Relaxed crystal structures

TiWC2 (I41/amd), relaxed in r2SCAN:
{"group": "I4_1/amd", "origin": 1, "cell": {"a": 4.327, "c": 8.668}, "sites": [["Ti", "4a", 0, 0, 0], ["W", "4b", 0, 0, 0.5], ["C", "8e", 0, 0, 0.2473]]}

TiVC2 (I41/amd), relaxed in r2SCAN:
{"group": "I4_1/amd", "origin": 1, "cell": {"a": 4.228, "c": 8.477}, "sites": [["Ti", "4a", 0, 0, 0], ["V", "4b", 0, 0, 0.5], ["C", "8e", 0, 0, 0.2516]]}

TiWC2 (R3m), relaxed in r2SCAN:
{"group": "R3m", "cell": {"a": 3.005, "c": 15.784}, "sites": [["Ti", "3a", 0, 0, 0], ["W", "3a", 0, 0, 0.1759], ["C", "3a", 0, 0, 0.4229], ["C", "3a", 0, 0, 0.5908]]}

TiReC2 (P63/mmc), relaxed in r2SCAN:
{"group": "P6_3/mmc", "cell": {"a": 2.994, "c": 10.237}, "sites": [["Ti", "2a", 0, 0, 0], ["Re", "2d", "1/3", "2/3", 0.75], ["C", "4f", "1/3", "2/3", 0.125]]}

Ti6W3Re3C12H (P-62m), no spin, relaxed in r2SCAN:
{"group": "P-62m", "cell": {"a": 5.218, "c": 10.307}, "sites": [["H", "1a", 0, 0, 0], ["W", "3f", 0.3387, 0, 0], ["Re", "3g", 0.667, 0, 0.5], ["Ti", "2e", 0, 0, 0.2526], ["Ti", "4h", "1/3", "2/3", 0.2506], ["C", "6i", 0.6647, 0, 0.1299], ["C", "6i", 0.3336, 0, 0.3763]]}

Ti2WReC4 (P-6m2), no spin, relaxed in r2SCAN:
{"group": "P-6m2", "cell": {"a": 3.005, "c": 10.25}, "sites": [["W", "1c", "1/3", "2/3", 0], ["Re", "1f", "2/3", "1/3", 0.5], ["Ti", "2g", 0, 0, 0.2468], ["C", "2i", "2/3", "1/3", 0.1277], ["C", "2h", "1/3", "2/3", 0.3758]]}

TiWC2 (R-3m), relaxed in r2SCAN:
{"group": "R-3m", "cell": {"a": 3.026, "c": 45.982}, "sites": [["W", "3a", 0, 0, 0], ["W", "6c", 0, 0, 0.2225], ["Ti", "3b", 0, 0, 0.5], ["Ti", "6c", 0, 0, 0.3885], ["C", "6c", 0, 0, 0.3054], ["C", "6c", 0, 0, 0.0827], ["C", "6c", 0, 0, 0.1392]]}

TiTaC2 (I41/amd), relaxed in revTPSS:
{"group": "I4_1/amd", "origin": 1, "cell": {"a": 4.386, "c": 8.778}, "sites": [["Ti", "4a", 0, 0, 0], ["Ta", "4b", 0, 0, 0.5], ["C", "8e", 0, 0, 0.2478]]}
